Relaxed structures: Ti2P4Se

In Ti2P4Se, every Se atom was replaced by S or Te. Each began in the structure of Ti2P4Se, and the atoms and the lattice relaxed within its symmetry.

Ti2P4Se (P-6m2), unstable to distortion according to a learned potential, relaxed in PBEsol (VASP):
{"group": "P-6m2", "cell": {"a": 4.216, "c": 10.057}, "sites": [["P", "1d", "1/3", "2/3", 0.5], ["P", "1e", "2/3", "1/3", 0], ["P", "2h", "1/3", "2/3", 0.2589], ["Se", "1f", "2/3", "1/3", 0.5], ["Ti", "2i", "2/3", "1/3", 0.2238]]}

Ti2P4Te (P-6m2), held on the lattice of Ti2P4Se, relaxed in PBEsol (VASP):
{"group": "P-6m2", "cell": {"a": 4.216, "c": 10.056}, "sites": [["P", "1d", "1/3", "2/3", 0.5], ["P", "1e", "2/3", "1/3", 0], ["P", "2h", "1/3", "2/3", 0.2584], ["Te", "1f", "2/3", "1/3", 0.5], ["Ti", "2i", "2/3", "1/3", 0.2203]]}
